Relaxed crystal structures

TaSe5 (Cmcm), no spin, relaxed in r2SCAN+D4:
{"group": "Cmcm", "cell": {"a": 3.533, "b": 13.604, "c": 12.549}, "sites": [["Ta", "4c", 0, 0.1994, 0.25], ["Se", "4c", 0, 0.8405, 0.25], ["Se", "8f", 0, 0.2909, 0.0638], ["Se", "8f", 0, 0.4211, 0.6571]]}

TaMoTe4 (Pmn21), relaxed in r2SCAN+D4:
{"group": "Pmn2_1", "cell": {"a": 3.549, "b": 6.516, "c": 13.625}, "sites": [["Ta", "2a", 0, 0.0646, 0], ["Mo", "2a", 0, 0.5752, 0.4868], ["Te", "2a", 0, 0.1881, 0.3912], ["Te", "2a", 0, 0.3283, 0.8427], ["Te", "2a", 0, 0.6674, 0.0959], ["Te", "2a", 0, 0.8331, 0.6461]]}

MoTe2 (Pmn21), no spin, relaxed in r2SCAN+D4:
{"group": "Pmn2_1", "cell": {"a": 3.494, "b": 6.327, "c": 14.254}, "sites": [["Mo", "2a", 0, 0.0466, 0], ["Mo", "2a", 0, 0.5932, 0.4858], ["Te", "2a", 0, 0.2009, 0.3911], ["Te", "2a", 0, 0.3058, 0.849], ["Te", "2a", 0, 0.6541, 0.0946], ["Te", "2a", 0, 0.8514, 0.6369]]}

TaWSe4 (P-6m2), relaxed in r2SCAN+D4:
{"group": "P-6m2", "cell": {"a": 3.385, "c": 13.175}, "sites": [["Ta", "1a", 0, 0, 0], ["W", "1b", 0, 0, 0.5], ["Se", "2h", "1/3", "2/3", 0.128], ["Se", "2i", "2/3", "1/3", 0.376]]}

TaMoSe2S2 (P-6m2), relaxed in r2SCAN+D4:
{"group": "P-6m2", "cell": {"a": 3.333, "c": 12.759}, "sites": [["Ta", "1a", 0, 0, 0], ["Mo", "1d", "1/3", "2/3", 0.5], ["Se", "2g", 0, 0, 0.371], ["S", "2h", "1/3", "2/3", 0.1217]]}

TaMoS4 (Pm), relaxed in r2SCAN+D4:
{"group": "Pm", "cell": {"a": 5.661, "b": 3.266, "c": 6.419, "beta": 107.28}, "sites": [["Ta", "1a", 0, 0, 0], ["Mo", "1b", 0.4908, 0.5, 0.9997], ["S", "1a", 0.5746, 0, 0.7515], ["S", "1a", 0.7416, 0, 0.2478], ["S", "1b", 0.0779, 0.5, 0.745], ["S", "1b", 0.2495, 0.5, 0.254]]}
